Relaxed point defects in MgGa2GeN4 (I-42m)

Each is one defect in a periodic cell, named by the atoms that it adds and removes. Nearby atoms may have rearranged, and its site needn't be the most stable one. Unless it was free, the lattice is the bulk crystal's, which may come from another functional.

One interstitial Pd atom (Ga20Ge10Mg10N40Pd, charge +2), relaxed in r2SCAN:
81
Lattice="-4.5741 0 8.8146 -9.1482 4.5741 0 -6.8612 -6.8612 -4.4073" pbc="T T T"
N -8.116 -5.683 -3.275
N -10.233 -3.517 -3.286
Ga -11.423 -4.62 -2.201
Ga -7.04 -4.592 -2.163
Ga -13.716 -2.48 -2.168
Ga -9.161 -2.294 -2.226
Ga -11.235 0.028 -2.202
Mg -13.697 0.014 -1.719
N -12.404 1.32 -1.178
N -10.364 -5.806 -1.091
N -12.476 -3.423 -1.079
N -7.986 -3.344 -1.088
N -10.335 -1.238 -1.089
N -5.832 -1.177 -1.096
N -7.949 1.22 -1.103
N -14.97 -1.268 -1.024
Mg -9.157 -4.606 0.034
Ge -11.371 -2.367 -0.01
Ge -6.941 -2.228 -0.016
Mg -9.15 0.017 0.025
Mg -4.59 0.009 0.031
Ge -11.412 2.313 0.034
Ge -6.869 2.26 0.009
Mg -9.153 4.568 0.03
Ge -16.044 -2.342 0.086
Pd -13.823 -0.107 0.758
N -10.329 -3.393 1.148
N -7.968 -1.19 1.14
N -3.366 -1.217 1.121
N -10.37 1.215 1.128
N -5.808 1.209 1.13
N -7.954 3.324 1.12
N -14.949 -3.401 1.153
N -5.978 -3.232 1.193
N -12.379 -1.413 1.202
N -17.102 -1.241 1.151
Ga -11.428 -4.585 2.23
Ga -18.315 -2.318 2.226
Ga -9.149 -2.286 2.23
Ga -4.606 -2.229 2.21
Ga -11.374 -0.04 2.214
Ga -6.877 0.007 2.227
Ga -2.31 -0.026 2.242
Ga -9.163 2.272 2.232
Ga -13.728 -2.39 2.27
Ga -16.089 -0.016 2.253
N -12.68 1.03 3.212
N -10.221 -5.663 3.332
N -17.243 -3.51 3.333
N -14.803 -1.084 3.303
N -10.205 -1.091 3.35
N -5.656 -1.047 3.322
N -8.084 1.082 3.311
N -10.217 3.498 3.318
N -12.63 -3.55 3.368
N -8.101 -3.5 3.362
Ge -13.75 -4.6 4.428
Ge -9.166 -4.59 4.4
Mg -16.039 -2.292 4.449
Mg -6.858 -2.27 4.43
Ge -13.703 -0.017 4.38
Ge -9.153 0.033 4.415
Ge -4.575 0.005 4.431
Mg -11.463 2.27 4.386
Mg -11.417 -2.313 4.463
Mg -6.86 2.252 4.455
N -12.658 -1.075 5.515
N -8.054 -1.007 5.51
N -14.732 1.092 5.481
N -10.243 1.078 5.521
N -12.649 3.497 5.517
N -17.257 -1.045 5.642
N -5.625 1.069 5.553
N -10.191 -3.551 5.654
Ga -9.132 -2.086 6.623
Ga -11.469 0.028 6.602
Ga -6.837 0.02 6.642
Ga -13.709 2.314 6.625
Ga -9.176 2.265 6.648
N -5.776 -1.206 7.725
N -7.944 1.202 7.723

One interstitial Pd atom (Ga20Ge10Mg10N40Pd, charge +4, atomic moments summing to 1.7 μB), relaxed in r2SCAN:
81
Lattice="-4.5741 0 8.8146 -9.1482 4.5741 0 -6.8612 -6.8612 -4.4073" pbc="T T T"
N -8.11 -5.673 -3.275
N -10.224 -3.504 -3.278
Ga -11.41 -4.616 -2.194
Ga -7.06 -4.561 -2.176
Ga -13.683 -2.501 -2.184
Ga -9.15 -2.289 -2.225
Ga -11.221 -0.021 -2.192
Mg -13.712 -0.009 -1.86
N -10.363 -5.793 -1.069
N -12.468 -3.414 -1.061
N -7.984 -3.334 -1.067
N -10.311 -1.235 -1.061
N -5.836 -1.158 -1.077
N -7.945 1.224 -1.086
N -14.943 -1.231 -0.996
N -12.492 1.227 -1
Ge -11.365 -2.355 -0.015
Ge -6.93 -2.217 -0.017
Mg -4.581 0.023 0.047
Ge -6.857 2.267 0.012
Mg -9.16 4.557 0.027
Mg -9.165 -4.592 0.053
Ge -16.037 -2.329 0.107
Mg -9.125 0.022 0.052
Ge -11.399 2.319 0.104
Pd -13.711 0.007 0.6
N -5.803 1.224 1.146
N -7.952 3.328 1.13
N -14.935 -3.381 1.161
N -10.357 -3.359 1.177
N -5.917 -3.229 1.191
N -12.379 -1.342 1.198
N -17.094 -1.221 1.158
N -7.933 -1.203 1.174
N -3.36 -1.2 1.153
N -10.349 1.216 1.166
Ga -11.441 -4.593 2.241
Ga -18.308 -2.318 2.23
Ga -9.142 -2.273 2.245
Ga -13.718 -2.378 2.271
Ga -4.58 -2.2 2.261
Ga -16.073 -0.009 2.251
Ga -11.348 -0.008 2.268
Ga -6.855 0.022 2.251
Ga -2.301 -0.004 2.261
Ga -9.138 2.276 2.261
N -12.666 1.054 3.25
N -10.226 -5.665 3.326
N -17.235 -3.504 3.333
N -8.082 -3.491 3.343
N -14.776 -1.057 3.272
N -5.655 -1.043 3.348
N -8.071 1.076 3.338
N -10.191 3.527 3.323
N -12.628 -3.53 3.363
N -10.195 -1.087 3.366
Ge -13.748 -4.587 4.427
Ge -9.157 -4.588 4.358
Mg -16.012 -2.292 4.419
Mg -6.857 -2.268 4.444
Ge -13.702 -0.004 4.396
Ge -9.139 0.026 4.441
Mg -11.439 2.29 4.41
Mg -11.423 -2.299 4.46
Ge -4.571 0.009 4.454
Mg -6.852 2.253 4.473
N -12.656 -1.061 5.527
N -14.754 1.088 5.513
N -10.227 1.082 5.533
N -12.649 3.497 5.534
N -10.193 -3.536 5.626
N -17.235 -1.052 5.61
N -8.057 -1.038 5.55
N -5.632 1.06 5.575
Ga -9.179 -2.081 6.641
Ga -11.468 0.05 6.608
Ga -13.703 2.305 6.637
Ga -6.846 0.015 6.661
Ga -9.165 2.273 6.655
N -5.812 -1.249 7.729
N -7.94 1.211 7.733

One interstitial Pd atom (Ga20Ge10Mg10N40Pd), loosely relaxed in r2SCAN:
81
Lattice="-4.5741 0 8.8146 -9.1482 4.5741 0 -6.8612 -6.8612 -4.4073" pbc="T T T"
Mg -16 -2.289 -4.402
N -8.071 -5.656 -3.3
N -10.22 -3.561 -3.293
Ga -9.154 -2.31 -2.251
Ga -11.434 -4.636 -2.222
Ga -6.879 -4.571 -2.223
Ga -13.733 -2.326 -2.208
Ga -11.43 -0.002 -2.218
N -12.492 -3.405 -1.155
N -7.955 -3.358 -1.151
N -14.97 -1.252 -1.16
N -10.352 -1.24 -1.167
N -12.474 1.266 -1.166
N -10.36 -5.819 -1.114
N -5.798 -1.186 -1.147
N -7.941 1.217 -1.134
Mg -13.724 0.013 -0.256
Ge -11.376 -2.359 -0.07
Ge -6.928 -2.222 -0.075
Mg -9.128 -4.598 -0.032
Ge -15.992 -2.284 0.007
Mg -9.179 0.009 -0.048
Mg -4.576 -0.003 -0.024
Ge -11.437 2.3 -0.008
Ge -6.874 2.259 -0.011
N -5.914 -3.228 1.025
N -12.381 -1.341 1.034
N -14.942 -3.383 1.1
N -10.322 -3.4 1.09
N -17.097 -1.244 1.105
N -7.982 -1.183 1.082
N -3.338 -1.186 1.094
N -10.348 1.242 1.086
N -5.803 1.187 1.089
N -7.928 3.337 1.096
Pd -13.741 0.004 2.044
Ga -11.408 -4.582 2.199
Ga -13.722 -2.399 2.222
Ga -18.3 -2.285 2.231
Ga -9.15 -2.288 2.183
Ga -4.561 -2.168 2.212
Ga -16.125 -0.007 2.215
Ga -11.327 0.019 2.21
Ga -6.89 -0.003 2.185
Ga -2.264 -0.005 2.207
Ga -9.144 2.294 2.202
N -10.207 -5.641 3.315
N -17.243 -3.53 3.297
N -12.622 -3.541 3.317
N -8.105 -3.489 3.321
N -10.188 -1.078 3.31
N -5.666 -1.036 3.309
N -8.081 1.076 3.288
N -10.195 3.514 3.299
N -14.89 -1.196 3.504
N -12.532 1.185 3.481
Ge -13.715 -4.599 4.409
Ge -9.16 -4.569 4.431
Mg -11.431 -2.278 4.4
Mg -6.853 -2.289 4.404
Ge -9.131 0.012 4.41
Ge -4.574 0.009 4.42
Mg -6.851 2.277 4.395
Mg -16.089 -2.368 4.503
Ge -13.715 0.006 4.504
Mg -11.362 2.37 4.499
N -10.221 -3.493 5.533
N -12.628 -1.082 5.537
N -8.061 -1.055 5.508
N -14.799 1.093 5.547
N -10.184 1.074 5.531
N -5.637 1.081 5.523
N -12.663 3.536 5.549
N -17.262 -1.065 5.554
Ga -9.148 -2.247 6.589
Ga -11.427 0.024 6.59
Ga -6.85 0.005 6.609
Ga -13.728 2.312 6.619
Ga -9.138 2.282 6.627
N -5.788 -1.199 7.713
N -7.92 1.214 7.7

One interstitial Pd atom (Ga20Ge10Mg10N40Pd, charge -2), loosely relaxed in r2SCAN:
81
Lattice="-4.5741 0 8.8146 -9.1482 4.5741 0 -6.8612 -6.8612 -4.4073" pbc="T T T"
N -8.037 -5.604 -3.31
N -10.242 -3.528 -3.343
Ga -11.443 -4.577 -2.235
Ga -6.849 -4.547 -2.206
Ga -13.732 -2.326 -2.244
Ga -9.197 -2.349 -2.211
Ga -11.431 -0.011 -2.215
N -7.985 -3.364 -1.177
N -14.93 -1.257 -1.188
N -10.343 -5.641 -1.098
N -12.517 -3.377 -1.144
N -10.387 -1.248 -1.126
N -5.794 -1.217 -1.148
N -12.481 1.224 -1.149
N -7.93 1.186 -1.138
Ge -6.904 -2.292 -0.079
Mg -13.692 -0.056 -0.135
Mg -4.597 0.067 -0.12
Mg -9.087 -4.556 0.026
Ge -15.964 -2.293 -0.02
Ge -11.421 -2.345 -0.022
Mg -9.168 -0.01 -0.039
Ge -11.445 2.325 -0.037
Ge -6.87 2.268 -0.044
N -6.112 -3.672 0.753
N -3.224 -0.946 0.85
N -14.898 -3.355 1.091
N -10.327 -3.362 1.119
N -17.122 -1.325 1.1
N -12.477 -1.28 1.076
N -7.934 -1.209 1.065
N -10.379 1.224 1.075
N -5.801 1.221 1.068
N -7.932 3.34 1.053
Ga -11.405 -4.556 2.224
Ga -18.316 -2.316 2.239
Ga -13.693 -2.315 2.205
Ga -9.086 -2.304 2.193
Ga -16.105 -0.1 2.189
Ga -11.358 -0.073 2.185
Ga -6.915 0.047 2.165
Ga -2.241 0.061 2.247
Pd -13.845 0.947 2.16
Ga -9.162 2.299 2.169
Ga -4.076 -1.523 2.532
N -10.199 -5.63 3.321
N -17.221 -3.53 3.284
N -12.612 -3.49 3.316
N -8.058 -3.536 3.3
N -14.807 -1.179 3.327
N -10.128 -1.125 3.291
N -8.114 1.114 3.272
N -10.137 3.523 3.274
N -5.779 -0.846 3.355
N -12.355 0.756 3.577
Mg -6.781 -2.293 4.335
Ge -13.702 -4.572 4.392
Ge -9.139 -4.566 4.424
Mg -16.041 -2.331 4.41
Mg -11.408 -2.267 4.42
Ge -9.125 0.009 4.393
Ge -4.504 0.045 4.405
Mg -6.842 2.26 4.394
Mg -11.45 2.367 4.376
Ge -13.699 -0.113 4.483
N -10.186 -3.488 5.527
N -17.223 -1.084 5.513
N -8.04 -1.066 5.496
N -14.777 1.029 5.516
N -10.194 1.083 5.512
N -5.593 1.112 5.543
N -12.657 -1.167 5.605
N -12.668 3.523 5.599
Ga -9.116 -2.261 6.599
Ga -11.433 -0.007 6.571
Ga -6.822 0.007 6.589
Ga -13.718 2.27 6.596
Ga -9.125 2.309 6.575
N -7.892 1.268 7.639
N -5.759 -1.232 7.659
Mg -4.588 0 8.794

One interstitial Pd atom (Ga20Ge10Mg10N40Pd, charge -1, atomic moments summing to 0.6 μB), loosely relaxed in r2SCAN:
81
Lattice="-4.5741 0 8.8146 -9.1482 4.5741 0 -6.8612 -6.8612 -4.4073" pbc="T T T"
N -8.021 -5.585 -3.324
N -10.24 -3.531 -3.334
Ga -11.435 -4.59 -2.235
Ga -6.838 -4.54 -2.205
Ga -13.723 -2.335 -2.244
Ga -9.194 -2.342 -2.209
Ga -11.431 -0.007 -2.21
N -7.983 -3.364 -1.174
N -14.941 -1.277 -1.194
N -10.338 -5.714 -1.11
N -12.502 -3.386 -1.141
N -10.383 -1.243 -1.123
N -5.784 -1.22 -1.138
N -12.479 1.237 -1.139
N -7.93 1.195 -1.143
Mg -13.697 -0.065 -0.157
Ge -6.899 -2.299 -0.073
Mg -4.588 0.07 -0.116
Mg -9.099 -4.564 0.011
Ge -15.985 -2.295 -0.025
Ge -11.42 -2.337 -0.021
Mg -9.159 -0.012 -0.036
Ge -11.433 2.319 -0.025
Ge -6.871 2.269 -0.043
N -6.11 -3.688 0.753
N -3.209 -0.941 0.906
N -14.915 -3.352 1.085
N -10.329 -3.365 1.111
N -17.136 -1.324 1.09
N -12.48 -1.269 1.077
N -7.92 -1.21 1.079
N -10.374 1.222 1.08
N -5.795 1.22 1.066
N -7.932 3.334 1.062
Ga -11.402 -4.541 2.236
Ga -18.322 -2.319 2.222
Ga -13.7 -2.313 2.196
Ga -9.09 -2.306 2.189
Ga -16.127 -0.103 2.182
Ga -11.35 -0.067 2.192
Ga -6.908 0.059 2.163
Ga -2.197 0.095 2.214
Pd -13.842 0.881 2.16
Ga -9.165 2.296 2.174
Ga -4.189 -1.557 2.43
N -10.196 -5.635 3.312
N -17.23 -3.526 3.279
N -12.616 -3.477 3.312
N -8.061 -3.533 3.299
N -14.802 -1.165 3.322
N -10.129 -1.123 3.292
N -8.106 1.11 3.276
N -10.182 3.517 3.27
N -5.731 -0.838 3.357
N -12.359 0.792 3.58
Mg -6.777 -2.297 4.329
Ge -13.699 -4.559 4.387
Ge -9.135 -4.571 4.424
Mg -16.038 -2.326 4.41
Mg -11.405 -2.268 4.422
Ge -9.121 0.003 4.396
Ge -4.539 0.09 4.45
Mg -11.422 2.337 4.412
Mg -6.851 2.276 4.397
Ge -13.697 -0.101 4.498
N -10.18 -3.488 5.526
N -17.222 -1.084 5.52
N -8.028 -1.067 5.491
N -14.782 1.035 5.518
N -10.182 1.071 5.524
N -12.68 3.519 5.548
N -12.652 -1.162 5.602
N -5.614 1.135 5.562
Ga -9.111 -2.261 6.594
Ga -11.428 -0.012 6.58
Ga -6.831 0.01 6.6
Ga -13.726 2.273 6.593
Ga -9.125 2.309 6.581
N -7.893 1.269 7.649
N -5.761 -1.223 7.671
Mg -4.573 0.005 8.797

One interstitial Pd atom (Ga20Ge10Mg10N40Pd, charge +1, atomic moments summing to 0.9 μB), relaxed in r2SCAN:
81
Lattice="-4.5741 0 8.8146 -9.1482 4.5741 0 -6.8612 -6.8612 -4.4073" pbc="T T T"
Mg -16.006 -2.286 -4.364
N -8.136 -5.679 -3.291
N -10.229 -3.514 -3.272
N -12.689 -1.038 -3.151
Ga -11.419 -4.61 -2.186
Ga -7.04 -4.601 -2.187
Ga -13.737 -2.478 -2.178
Ga -9.152 -2.293 -2.208
Ga -11.247 0.034 -2.205
Mg -13.713 0.006 -1.613
N -15.047 -1.336 -1.176
N -12.378 1.349 -1.228
N -10.353 -5.796 -1.079
N -12.476 -3.405 -1.074
N -7.965 -3.344 -1.081
N -10.336 -1.232 -1.087
N -5.816 -1.179 -1.087
N -7.938 1.215 -1.104
Mg -9.134 -4.599 0.042
Ge -11.371 -2.35 0.014
Ge -6.919 -2.231 0.01
Mg -9.153 0.022 0.027
Mg -4.58 0.006 0.038
Ge -11.418 2.31 0.03
Ge -6.859 2.253 0.008
Mg -13.713 -4.589 0.058
Ge -16.031 -2.324 0.055
Pd -13.768 -0.05 0.786
N -7.968 -1.173 1.142
N -3.362 -1.218 1.128
N -10.37 1.22 1.129
N -5.795 1.21 1.137
N -7.95 3.303 1.105
N -14.943 -3.376 1.151
N -10.31 -3.394 1.152
N -12.338 -1.406 1.249
N -17.08 -1.236 1.154
N -5.973 -3.19 1.251
Ga -11.417 -4.565 2.248
Ga -18.298 -2.296 2.242
Ga -9.138 -2.277 2.241
Ga -4.581 -2.243 2.24
Ga -11.384 -0.017 2.235
Ga -6.866 0.009 2.237
Ga -2.307 -0.028 2.246
Ga -9.168 2.276 2.234
Ga -13.727 -2.338 2.266
Ga -16.048 -0.012 2.255
N -17.231 -3.502 3.343
N -5.638 -1.031 3.343
N -12.646 1.057 3.292
N -8.073 1.098 3.318
N -10.236 3.482 3.331
N -10.211 -5.65 3.352
N -12.638 -3.534 3.371
N -8.089 -3.499 3.372
N -14.807 -1.083 3.36
N -10.19 -1.076 3.364
Ge -13.756 -4.59 4.424
Ge -9.153 -4.576 4.426
Mg -6.844 -2.266 4.434
Ge -13.689 -0.01 4.409
Ge -9.138 0.044 4.423
Ge -4.566 0.021 4.449
Mg -11.454 2.282 4.434
Mg -16.039 -2.283 4.479
Mg -11.41 -2.306 4.462
N -12.644 -1.081 5.533
N -8.04 -0.997 5.514
N -14.722 1.1 5.498
N -10.227 1.081 5.54
N -12.644 3.519 5.546
N -5.616 1.089 5.569
N -10.185 -3.544 5.665
Ga -9.123 -2.094 6.615
Ga -11.454 0.019 6.611
Ga -13.705 2.321 6.64
Ga -9.164 2.282 6.645
Ga -6.828 0.026 6.652
N -5.767 -1.194 7.739
N -7.948 1.211 7.721

One interstitial Pd atom (Ga20Ge10Mg10N40Pd, charge +3, atomic moments summing to 0.8 μB), relaxed in r2SCAN:
81
Lattice="-4.5741 0 8.8146 -9.1482 4.5741 0 -6.8612 -6.8612 -4.4073" pbc="T T T"
N -8.109 -5.674 -3.274
N -10.227 -3.505 -3.285
Ga -11.412 -4.615 -2.195
Ga -7.054 -4.566 -2.167
Ga -13.685 -2.5 -2.168
Ga -9.154 -2.287 -2.226
Ga -11.224 -0.014 -2.18
Mg -13.71 -0.01 -1.821
N -10.36 -5.798 -1.075
N -12.46 -3.421 -1.061
N -7.983 -3.329 -1.078
N -10.313 -1.242 -1.067
N -5.843 -1.153 -1.083
N -7.948 1.229 -1.089
N -14.947 -1.244 -0.998
N -12.483 1.239 -1.01
Mg -9.154 -4.597 0.045
Ge -11.351 -2.368 0.002
Ge -6.946 -2.203 -0.01
Mg -9.14 0.028 0.045
Mg -4.586 0.024 0.044
Ge -6.859 2.267 0.015
Mg -9.156 4.559 0.034
Ge -16.033 -2.334 0.106
Ge -11.402 2.32 0.103
Pd -13.717 0.003 0.665
N -3.363 -1.198 1.148
N -5.805 1.219 1.144
N -7.949 3.327 1.135
N -14.931 -3.386 1.163
N -10.325 -3.388 1.168
N -5.94 -3.208 1.171
N -12.357 -1.369 1.186
N -17.091 -1.228 1.156
N -7.96 -1.181 1.16
N -10.354 1.219 1.166
Ga -11.424 -4.585 2.24
Ga -18.306 -2.316 2.231
Ga -9.145 -2.273 2.238
Ga -4.6 -2.2 2.244
Ga -16.075 0.007 2.234
Ga -6.869 0.02 2.245
Ga -13.7 -2.375 2.26
Ga -11.354 -0.027 2.254
Ga -2.301 -0.007 2.259
Ga -9.141 2.273 2.262
N -12.675 1.051 3.233
N -10.219 -5.668 3.335
N -17.234 -3.504 3.336
N -8.081 -3.491 3.348
N -14.777 -1.056 3.26
N -5.659 -1.039 3.346
N -8.072 1.078 3.343
N -10.194 3.522 3.325
N -12.622 -3.534 3.366
N -10.194 -1.089 3.37
Ge -13.744 -4.585 4.427
Ge -9.152 -4.586 4.37
Mg -16.013 -2.284 4.42
Mg -6.86 -2.264 4.443
Ge -13.706 -0.003 4.389
Ge -9.143 0.027 4.442
Ge -4.571 0.011 4.449
Mg -11.446 2.286 4.4
Mg -11.418 -2.3 4.466
Mg -6.846 2.253 4.474
N -12.658 -1.059 5.519
N -14.756 1.089 5.51
N -10.231 1.086 5.53
N -12.649 3.497 5.531
N -10.186 -3.541 5.638
N -17.236 -1.049 5.623
N -8.057 -1.034 5.553
N -5.624 1.062 5.578
Ga -11.472 0.051 6.606
Ga -13.706 2.309 6.636
Ga -9.174 -2.083 6.652
Ga -6.843 0.02 6.662
Ga -9.165 2.273 6.655
N -5.807 -1.243 7.734
N -7.939 1.211 7.734
